Relaxed crystal structures

KPrSiS4 (P21), relaxed in HSEsol:
{"group": "P2_1", "cell": {"a": 6.507, "b": 6.599, "c": 8.635, "beta": 107.16}, "sites": [["K", "2a", 0.2246, 0, 0.4328], ["Pr", "2a", 0.2709, 0.0176, 0.9492], ["Si", "2a", 0.2823, 0.4887, 0.1827], ["S", "2a", 0.0869, 0.4879, 0.3358], ["S", "2a", 0.099, 0.4487, 0.937], ["S", "2a", 0.4761, 0.7522, 0.2148], ["S", "2a", 0.4865, 0.7533, 0.77]]}

LiLaSiS4 (Ama2), relaxed in HSEsol:
{"group": "Ama2", "cell": {"a": 9.852, "b": 9.695, "c": 6.234}, "sites": [["La", "4a", 0, 0, 0], ["Li", "4b", 0.25, 0.3285, 0.0673], ["Si", "4b", 0.25, 0.2198, 0.5142], ["S", "8c", 0.0769, 0.2268, 0.3143], ["S", "4b", 0.25, 0.0591, 0.741], ["S", "4b", 0.25, 0.4044, 0.6998]]}

LiAcSiS4 (Ama2), relaxed in HSEsol:
{"group": "Ama2", "cell": {"a": 10.137, "b": 9.93, "c": 6.262}, "sites": [["Ac", "4a", 0, 0, 0], ["Li", "4b", 0.25, 0.3301, 0.0706], ["Si", "4b", 0.25, 0.2187, 0.5139], ["S", "8c", 0.0819, 0.2266, 0.3135], ["S", "4b", 0.25, 0.058, 0.7333], ["S", "4b", 0.25, 0.3973, 0.7021]]}

KAcSiS4 (Ama2), relaxed in HSEsol:
{"group": "Ama2", "cell": {"a": 9.849, "b": 10.008, "c": 7.201}, "sites": [["Ac", "4a", 0, 0, 0], ["K", "4b", 0.25, 0.3219, 0.0598], ["Si", "4b", 0.25, 0.2237, 0.5438], ["S", "8c", 0.0703, 0.2135, 0.3838], ["S", "4b", 0.25, 0.0836, 0.769], ["S", "4b", 0.25, 0.4153, 0.6771]]}

NaYSiS4 (Ama2), relaxed in HSEsol:
{"group": "Ama2", "cell": {"a": 9.186, "b": 9.44, "c": 6.766}, "sites": [["Y", "4a", 0, 0, 0], ["Na", "4b", 0.25, 0.3166, 0.0616], ["Si", "4b", 0.25, 0.2279, 0.5448], ["S", "8c", 0.0605, 0.2256, 0.3706], ["S", "4b", 0.25, 0.0707, 0.7706], ["S", "4b", 0.25, 0.4279, 0.694]]}

FrLuSiS4 (P212121), relaxed in HSEsol:
{"group": "P2_12_12_1", "cell": {"a": 6.255, "b": 6.604, "c": 17.803}, "sites": [["Fr", "4a", 0.0077, -0.0082, 0.4691], ["Lu", "4a", 0.2908, 0.0209, 0.2287], ["Si", "4a", 0.2097, 0.4805, 0.3292], ["S", "4a", 0.9425, 0.4865, 0.3998], ["S", "4a", 0.1007, 0.4166, 0.2197], ["S", "4a", 0.399, 0.7461, 0.3393], ["S", "4a", 0.4372, 0.2495, 0.3496]]}

CsLuSiS4 (P21/c), relaxed in HSEsol:
{"group": "P2_1/c", "cell": {"a": 6.256, "b": 6.578, "c": 18.466, "beta": 108.77}, "sites": [["Cs", "4e", 0.2344, 0.2428, 0.4689], ["Lu", "4e", 0.2694, 0.2716, 0.2279], ["Si", "4e", 0.2849, 0.7319, 0.3303], ["S", "4e", 0.0881, 0.7371, 0.4029], ["S", "4e", 0.0703, 0.6693, 0.2186], ["S", "4e", 0.4854, -0.0024, 0.3409], ["S", "4e", 0.4678, 0.0001, 0.149]]}

CsLuSiS4 (C2/m), relaxed in HSEsol:
{"group": "C2/m", "cell": {"a": 11.369, "b": 8.213, "c": 8.899, "beta": 110.24}, "sites": [["Cs", "4f", 0.25, 0.25, 0.5], ["Lu", "4g", 0, 0.2537, 0], ["Si", "4i", 0.3368, 0, 0.1387], ["S", "4i", 0.1509, 0, 0.1527], ["S", "4i", 0.6662, 0, 0.1023], ["S", "8j", 0.4289, 0.2129, 0.2485]]}
